Relaxed structures from a DFT study of Rh substituting for Al at the Σ3 (111)[1-10] symmetric tilt grain boundary in CsCl-type RhAl

They can include metastable forms and reference structures, such as a clean host or a free molecule. Learned potentials proposed many of the starting structures, and made any amorphous part.

A periodic cell (Al55Rh57), relaxed in r2SCAN with the first 20 atoms held:
112
Lattice="8.4246 0 0 4.2123 7.2959 0 0 0 24.8671" pbc="T T T"
Rh 2.106 1.216 0
Rh 6.318 1.216 0
Rh 4.212 4.864 0
Rh 8.425 4.864 0
Al 0 0 1.223
Al 4.212 0 1.223
Al 2.106 3.648 1.223
Al 6.318 3.648 1.223
Rh 4.212 2.432 1.934
Rh 8.425 2.432 1.934
Rh 6.318 6.08 1.934
Rh 10.531 6.08 1.934
Rh 4.212 2.432 22.933
Rh 8.425 2.432 22.933
Rh 6.318 6.08 22.933
Rh 10.531 6.08 22.933
Al 0 0 23.644
Al 4.212 0 23.644
Al 2.106 3.648 23.644
Al 6.318 3.648 23.644
Al 2.106 1.216 2.715
Al 6.318 1.216 2.715
Al 4.212 4.864 2.715
Al 8.424 4.864 2.713
Rh 0 0 3.677
Rh 6.319 3.648 3.675
Rh 10.53 3.648 3.675
Rh 8.424 7.295 3.675
Al 4.212 2.431 4.479
Al 8.424 2.431 4.486
Al 6.318 6.08 4.487
Al 10.531 6.08 4.487
Rh 2.108 1.217 5.356
Rh 6.316 1.217 5.356
Rh 4.212 4.861 5.355
Rh 8.424 4.864 5.35
Al 6.321 3.648 6.22
Al 10.528 3.648 6.22
Al 4.212 7.295 6.217
Al 8.424 7.292 6.22
Rh 4.212 2.431 7.066
Rh 8.424 2.439 7.066
Rh 6.325 6.074 7.067
Rh 10.524 6.074 7.067
Al 2.108 1.215 7.958
Al 6.316 1.215 7.958
Al 4.212 4.861 7.96
Al 8.424 4.862 7.96
Rh 6.329 3.652 8.745
Rh 10.519 3.652 8.745
Rh 4.212 7.295 8.689
Rh 8.424 7.281 8.745
Al 4.212 2.43 9.701
Al 8.424 2.364 9.789
Al 6.26 6.111 9.79
Al 10.589 6.111 9.791
Rh 2.154 1.242 10.48
Rh 6.269 1.243 10.482
Rh 4.212 4.805 10.483
Rh 8.424 4.863 10.487
Al 2.106 3.646 11.212
Al 6.318 3.646 11.212
Al 8.423 7.295 11.212
Rh 8.423 0 11.343
Rh 4.211 2.432 12.473
Rh 8.423 2.572 12.482
Rh 6.439 6.008 12.484
Rh 10.406 6.009 12.484
Al 4.211 7.289 13.592
Al 6.319 3.644 13.657
Al 10.527 3.644 13.657
Al 8.423 7.288 13.657
Rh 2.101 1.21 14.365
Rh 6.32 1.209 14.365
Rh 4.211 4.863 14.365
Rh 8.423 4.859 14.405
Al 4.211 2.427 15.138
Al 8.423 2.427 15.143
Al 6.317 6.075 15.144
Al 10.529 6.075 15.144
Rh 2.107 3.643 16.122
Rh 6.315 3.643 16.122
Rh 4.211 7.292 16.092
Rh 8.423 7.295 16.122
Al 2.104 1.212 16.905
Al 6.318 1.212 16.905
Al 4.211 4.861 16.905
Al 8.424 4.86 16.921
Rh 4.211 2.429 17.796
Rh 8.423 2.424 17.797
Rh 6.314 6.079 17.797
Rh 10.534 6.079 17.798
Al 2.107 3.645 18.65
Al 4.211 7.294 18.641
Al 4.212 -0.001 18.65
Al 6.316 3.645 18.65
Rh 2.105 1.214 19.509
Rh 6.318 1.215 19.509
Rh 4.212 4.863 19.509
Rh 8.424 4.863 19.51
Al 4.212 2.431 20.386
Al 8.424 2.43 20.387
Al 6.317 6.079 20.387
Al 10.531 6.079 20.387
Rh -0.001 -0.001 21.188
Rh 4.212 -0.001 21.19
Rh 2.105 3.648 21.19
Rh 6.318 3.648 21.191
Al 2.106 1.215 22.155
Al 6.319 1.216 22.155
Al 4.212 4.864 22.155
Al 8.424 4.864 22.157

A periodic cell (Al55Rh57), relaxed in r2SCAN with the first 20 atoms held:
112
Lattice="8.4246 0 0 4.2123 7.2959 0 0 0 24.8671" pbc="T T T"
Rh 2.106 1.216 0
Rh 6.318 1.216 0
Rh 4.212 4.864 0
Rh 8.425 4.864 0
Al 0 0 1.223
Al 4.212 0 1.223
Al 2.106 3.648 1.223
Al 6.318 3.648 1.223
Rh 4.212 2.432 1.934
Rh 8.425 2.432 1.934
Rh 6.318 6.08 1.934
Rh 10.531 6.08 1.934
Rh 4.212 2.432 22.933
Rh 8.425 2.432 22.933
Rh 6.318 6.08 22.933
Rh 10.531 6.08 22.933
Al 0 0 23.644
Al 4.212 0 23.644
Al 2.106 3.648 23.644
Al 6.318 3.648 23.644
Al 2.106 1.216 2.717
Al 6.318 1.216 2.717
Al 4.212 4.863 2.717
Al 8.424 4.864 2.711
Rh 0 0 3.673
Rh 4.212 -0.001 3.674
Rh 2.105 3.648 3.674
Rh 6.318 3.648 3.674
Al 4.212 2.432 4.491
Al 8.424 2.43 4.481
Al 6.316 6.08 4.481
Al 10.531 6.08 4.481
Rh 2.103 1.214 5.353
Rh 6.32 1.214 5.353
Rh 4.211 4.868 5.353
Rh 8.424 4.864 5.35
Al 4.211 0 6.215
Al 8.423 -0.001 6.223
Al 2.105 3.647 6.214
Al 6.317 3.647 6.213
Rh 4.211 2.433 7.07
Rh 8.423 2.424 7.057
Rh 6.311 6.083 7.057
Rh 10.535 6.083 7.057
Al 2.13 1.229 7.988
Al 6.292 1.228 7.987
Al 4.21 4.835 7.988
Al 8.422 4.862 7.964
Rh 6.358 3.671 8.729
Rh 10.487 3.671 8.729
Rh 8.423 7.245 8.731
Rh 12.635 7.295 8.732
Al 8.422 2.448 9.722
Al 6.332 6.069 9.723
Al 10.513 6.069 9.723
Rh 4.209 2.431 9.796
Rh 2.019 1.166 10.525
Rh 6.4 1.165 10.525
Rh 4.21 4.96 10.526
Rh 8.422 4.862 10.581
Al 4.21 0.109 11.17
Al 2.199 3.592 11.169
Al 6.22 3.591 11.168
Al 12.634 7.295 11.223
Rh 4.209 2.431 12.544
Rh 8.422 2.443 12.47
Rh 6.321 6.078 12.472
Rh 10.522 6.078 12.471
Al 6.329 3.653 13.632
Al 10.515 3.652 13.633
Al 8.422 7.277 13.633
Al 4.21 7.292 13.664
Rh 2.104 1.213 14.375
Rh 6.315 1.213 14.375
Rh 4.21 4.86 14.375
Rh 8.422 4.861 14.371
Al 8.422 2.428 15.143
Al 6.315 6.077 15.143
Al 10.529 6.077 15.143
Al 4.21 2.429 15.164
Rh 6.319 3.647 16.108
Rh 10.526 3.647 16.108
Rh 4.21 7.293 16.117
Rh 8.422 7.29 16.108
Al 2.105 1.214 16.912
Al 6.315 1.214 16.912
Al 4.21 4.86 16.912
Al 8.422 4.861 16.914
Rh 4.21 2.43 17.792
Rh 8.422 2.43 17.793
Rh 6.316 6.078 17.793
Rh 10.529 6.078 17.793
Al 6.317 3.647 18.648
Al 10.528 3.647 18.648
Al 8.423 7.294 18.648
Al 12.635 7.295 18.652
Rh 2.105 1.216 19.508
Rh 6.316 1.216 19.508
Rh 4.211 4.862 19.508
Rh 8.423 4.863 19.509
Al 4.211 2.431 20.388
Al 8.424 2.431 20.387
Al 6.317 6.079 20.387
Al 10.53 6.079 20.387
Rh -0.001 0 21.19
Rh 4.212 0 21.189
Rh 2.105 3.648 21.189
Rh 6.318 3.648 21.189
Al 2.106 1.216 22.157
Al 6.318 1.216 22.157
Al 4.212 4.864 22.157
Al 8.424 4.864 22.157

A slab (Al55Rh57), relaxed in r2SCAN with the first 20 atoms held:
112
Lattice="8.4246 0 0 4.2123 7.2959 0 0 0 36.31" pbc="T T F"
Rh 4.208 2.438 16.63
Rh 8.42 2.438 16.63
Rh 6.314 6.086 16.63
Rh 10.526 6.086 16.63
Al 4.208 0.006 17.323
Al 8.421 0.006 17.323
Al 6.314 3.654 17.323
Al 10.527 3.654 17.323
Rh 2.102 1.222 18.542
Rh 6.314 1.222 18.542
Rh 4.208 4.87 18.542
Rh 8.42 4.87 18.542
Al 4.208 0.006 19.759
Al 8.421 0.006 19.759
Al 6.314 3.654 19.759
Al 10.527 3.654 19.759
Rh 4.208 2.438 20.448
Rh 8.42 2.438 20.448
Rh 6.314 6.086 20.448
Rh 10.526 6.086 20.448
Rh 4.208 2.438 6.501
Rh 8.42 2.438 6.502
Rh 6.314 6.086 6.502
Rh 10.527 6.086 6.502
Al 4.208 0.007 7.135
Al 8.42 0.007 7.135
Al 6.314 3.655 7.135
Al 10.527 3.655 7.135
Rh 2.102 1.222 8.093
Rh 6.314 1.222 8.093
Rh 4.208 4.87 8.093
Rh 8.42 4.87 8.093
Al 4.208 2.438 8.889
Al 8.42 2.438 8.889
Al 6.314 6.086 8.889
Al 10.526 6.086 8.889
Rh 4.208 0.006 9.8
Rh 8.42 0.006 9.8
Rh 6.314 3.654 9.8
Rh 10.526 3.654 9.8
Al 2.102 1.221 10.591
Al 6.314 1.221 10.591
Al 4.208 4.869 10.591
Al 8.42 4.869 10.591
Rh 4.208 2.438 11.5
Rh 8.42 2.438 11.5
Rh 6.314 6.086 11.5
Rh 10.526 6.086 11.5
Al 4.208 0.005 12.32
Al 8.42 0.005 12.32
Al 6.314 3.653 12.32
Al 10.526 3.653 12.32
Rh 2.102 1.222 13.199
Rh 6.314 1.222 13.199
Rh 4.208 4.87 13.199
Rh 8.42 4.87 13.199
Al 4.208 2.437 14.073
Al 8.42 2.437 14.073
Al 6.314 6.085 14.073
Al 10.526 6.085 14.073
Rh 4.208 0.005 14.877
Rh 8.42 0.005 14.877
Rh 6.314 3.653 14.877
Rh 10.526 3.653 14.877
Al 2.102 1.222 15.834
Al 6.314 1.222 15.834
Al 4.208 4.87 15.834
Al 8.42 4.869 15.834
Al 2.103 1.222 21.246
Al 6.312 1.222 21.246
Al 4.208 4.868 21.246
Al 8.42 4.869 21.248
Rh 4.208 0.007 22.201
Rh 8.42 0.005 22.199
Rh 6.312 3.651 22.201
Rh 10.528 3.651 22.201
Al 4.208 2.437 23.042
Al 8.42 2.438 23.006
Al 6.315 6.084 23.007
Al 10.525 6.084 23.007
Rh 2.101 1.22 23.873
Rh 6.315 1.22 23.873
Rh 4.208 4.87 23.873
Rh 8.42 4.869 23.878
Al 4.208 0.011 24.755
Al 8.42 0.004 24.752
Al 2.108 3.648 24.755
Al 6.308 3.648 24.755
Rh 4.208 2.437 25.63
Rh 8.42 2.436 25.577
Rh 6.314 6.085 25.576
Rh 10.526 6.085 25.576
Al 2.115 1.228 26.471
Al 6.3 1.228 26.471
Al 4.208 4.853 26.471
Al 8.42 4.867 26.485
Rh 4.208 0.005 27.266
Rh 8.42 0.004 27.256
Rh 6.313 3.652 27.264
Rh 10.527 3.652 27.264
Al 8.42 2.457 28.239
Al 6.331 6.074 28.238
Al 10.509 6.074 28.238
Rh 4.208 2.435 28.775
Rh 1.993 1.158 28.944
Rh 6.423 1.158 28.944
Rh 4.208 4.992 28.946
Rh 8.42 4.869 28.992
Al 8.42 0.003 29.797
Al 4.208 0.067 29.753
Al 2.156 3.621 29.753
Al 6.259 3.621 29.753

A slab (Al55Rh57), relaxed in r2SCAN with the first 20 atoms held:
112
Lattice="8.4246 0 0 4.2123 7.2959 0 0 0 36.31" pbc="T T F"
Rh 4.208 2.438 16.63
Rh 8.42 2.438 16.63
Rh 6.314 6.086 16.63
Rh 10.526 6.086 16.63
Al 4.208 0.006 17.323
Al 8.421 0.006 17.323
Al 6.314 3.654 17.323
Al 10.527 3.654 17.323
Rh 2.102 1.222 18.542
Rh 6.314 1.222 18.542
Rh 4.208 4.87 18.542
Rh 8.42 4.87 18.542
Al 4.208 0.006 19.759
Al 8.421 0.006 19.759
Al 6.314 3.654 19.759
Al 10.527 3.654 19.759
Rh 4.208 2.438 20.448
Rh 8.42 2.438 20.448
Rh 6.314 6.086 20.448
Rh 10.526 6.086 20.448
Rh 4.208 2.438 6.499
Rh 8.42 2.438 6.499
Rh 6.314 6.086 6.499
Rh 10.526 6.086 6.499
Al 4.208 0.007 7.133
Al 8.42 0.007 7.133
Al 6.314 3.655 7.133
Al 10.526 3.655 7.133
Rh 2.102 1.222 8.091
Rh 6.314 1.222 8.091
Rh 4.208 4.87 8.091
Rh 8.42 4.87 8.091
Al 4.208 2.438 8.887
Al 8.42 2.438 8.887
Al 6.314 6.086 8.887
Al 10.526 6.086 8.887
Rh 4.208 0.006 9.799
Rh 8.42 0.006 9.799
Rh 6.314 3.654 9.799
Rh 10.526 3.654 9.799
Al 2.102 1.221 10.591
Al 6.314 1.221 10.591
Al 4.208 4.869 10.591
Al 8.42 4.869 10.591
Rh 4.208 2.438 11.499
Rh 8.42 2.438 11.499
Rh 6.314 6.086 11.499
Rh 10.526 6.086 11.499
Al 4.208 0.005 12.319
Al 8.42 0.005 12.319
Al 6.314 3.653 12.319
Al 10.526 3.653 12.319
Rh 2.102 1.222 13.198
Rh 6.314 1.222 13.198
Rh 4.208 4.87 13.198
Rh 8.42 4.87 13.198
Al 4.208 2.437 14.073
Al 8.42 2.437 14.073
Al 6.314 6.085 14.073
Al 10.526 6.085 14.073
Rh 4.208 0.006 14.877
Rh 8.42 0.005 14.877
Rh 6.314 3.653 14.877
Rh 10.526 3.653 14.877
Al 2.102 1.222 15.833
Al 6.314 1.222 15.833
Al 4.208 4.87 15.833
Al 8.42 4.87 15.833
Al 2.101 1.221 21.244
Al 6.315 1.221 21.244
Al 4.208 4.871 21.244
Al 8.42 4.869 21.247
Rh 4.208 0.005 22.201
Rh 8.42 0.005 22.207
Rh 6.313 3.652 22.201
Rh 10.527 3.652 22.201
Al 4.208 2.436 23.008
Al 8.42 2.435 23.012
Al 6.313 6.085 23.012
Al 10.527 6.085 23.012
Rh 2.1 1.219 23.877
Rh 6.316 1.219 23.877
Rh 4.208 4.871 23.877
Rh 8.42 4.869 23.876
Al 4.208 0.003 24.748
Al 6.315 3.652 24.748
Al 10.525 3.652 24.748
Al 8.42 0.004 24.774
Rh 4.208 2.436 25.582
Rh 8.42 2.45 25.591
Rh 6.325 6.076 25.592
Rh 10.515 6.076 25.592
Al 2.099 1.217 26.464
Al 6.316 1.217 26.464
Al 4.208 4.871 26.465
Al 8.42 4.866 26.492
Rh 4.208 0.007 27.262
Rh 8.42 0.004 27.276
Rh 6.31 3.649 27.265
Rh 10.53 3.649 27.265
Al 4.208 2.433 28.305
Al 8.42 2.392 28.311
Al 6.274 6.105 28.31
Al 10.566 6.105 28.31
Rh 2.107 1.222 28.948
Rh 6.309 1.222 28.948
Rh 4.208 4.858 28.951
Rh 8.42 4.869 28.997
Al 4.208 0.002 29.774
Al 6.316 3.649 29.776
Al 10.524 3.649 29.776
Rh 12.633 7.295 29.99

A slab (Al55Rh57), relaxed in r2SCAN with the first 20 atoms held:
112
Lattice="8.4246 0 0 4.2123 7.2959 0 0 0 36.31" pbc="T T F"
Rh 4.208 2.438 16.63
Rh 8.42 2.438 16.63
Rh 6.314 6.086 16.63
Rh 10.526 6.086 16.63
Al 4.208 0.006 17.323
Al 8.421 0.006 17.323
Al 6.314 3.654 17.323
Al 10.527 3.654 17.323
Rh 2.102 1.222 18.542
Rh 6.314 1.222 18.542
Rh 4.208 4.87 18.542
Rh 8.42 4.87 18.542
Al 4.208 0.006 19.759
Al 8.421 0.006 19.759
Al 6.314 3.654 19.759
Al 10.527 3.654 19.759
Rh 4.208 2.438 20.448
Rh 8.42 2.438 20.448
Rh 6.314 6.086 20.448
Rh 10.526 6.086 20.448
Rh 4.208 2.434 6.479
Rh 8.42 2.444 6.572
Rh 6.324 6.077 6.571
Rh 10.517 6.077 6.57
Al 4.208 0.012 7.153
Al 2.11 3.646 7.152
Al 6.306 3.646 7.152
Rh 2.092 1.214 8.107
Rh 6.324 1.214 8.107
Rh 4.208 4.88 8.106
Rh 8.42 4.867 8.076
Al 4.208 2.436 8.861
Al 8.42 2.412 8.919
Al 6.294 6.095 8.918
Al 10.547 6.095 8.918
Rh 8.42 0.004 9.805
Rh 6.322 3.656 9.806
Rh 10.519 3.656 9.806
Rh 8.42 7.29 9.806
Al 2.101 1.219 10.589
Al 6.315 1.219 10.589
Al 4.208 4.869 10.588
Al 8.42 4.868 10.584
Rh 4.208 2.437 11.488
Rh 8.42 2.443 11.511
Rh 6.319 6.082 11.511
Rh 10.521 6.082 11.511
Al 4.208 0.007 12.321
Al 8.42 0.005 12.296
Al 6.312 3.651 12.321
Al 10.529 3.651 12.321
Rh 2.101 1.222 13.201
Rh 6.314 1.222 13.201
Rh 4.208 4.87 13.201
Rh 8.42 4.87 13.205
Al 4.208 2.437 14.067
Al 8.42 2.437 14.076
Al 6.314 6.085 14.075
Al 10.526 6.085 14.075
Rh 4.208 0.006 14.88
Rh 8.42 0.005 14.874
Rh 6.313 3.653 14.879
Rh 10.527 3.653 14.879
Al 2.102 1.222 15.833
Al 6.314 1.222 15.833
Al 4.208 4.869 15.833
Al 8.42 4.869 15.832
Al 2.102 1.221 21.248
Al 6.314 1.221 21.248
Al 4.208 4.87 21.247
Al 8.42 4.87 21.247
Rh 4.208 0.005 22.203
Rh 8.42 0.003 22.201
Rh 6.312 3.654 22.202
Rh 10.528 3.654 22.202
Al 4.208 2.437 23.014
Al 8.42 2.437 23.002
Al 6.314 6.085 23.014
Al 10.526 6.085 23.014
Rh 2.099 1.223 23.876
Rh 6.316 1.223 23.876
Rh 4.208 4.869 23.881
Rh 8.42 4.867 23.876
Al 4.208 0.005 24.755
Al 8.42 0.003 24.758
Al 6.312 3.654 24.758
Al 10.528 3.654 24.758
Rh 4.208 2.435 25.586
Rh 8.42 2.438 25.577
Rh 6.317 6.087 25.585
Rh 10.523 6.087 25.585
Al 2.107 1.218 26.483
Al 6.308 1.218 26.483
Al 4.208 4.869 26.478
Al 8.42 4.876 26.484
Rh 4.208 0.006 27.265
Rh 6.305 3.659 27.267
Rh 10.535 3.659 27.267
Rh 12.632 7.291 27.267
Al 8.42 2.438 28.143
Al 4.208 2.445 28.317
Al 6.307 6.081 28.314
Al 10.532 6.081 28.314
Rh 2.138 1.201 28.973
Rh 6.278 1.201 28.973
Rh 4.208 4.87 28.97
Rh 8.42 4.911 28.973
Al 4.208 0.007 29.809
Al 8.42 0.03 29.887
Al 6.332 3.641 29.889
Al 10.508 3.641 29.889
Rh 8.42 2.44 30.502
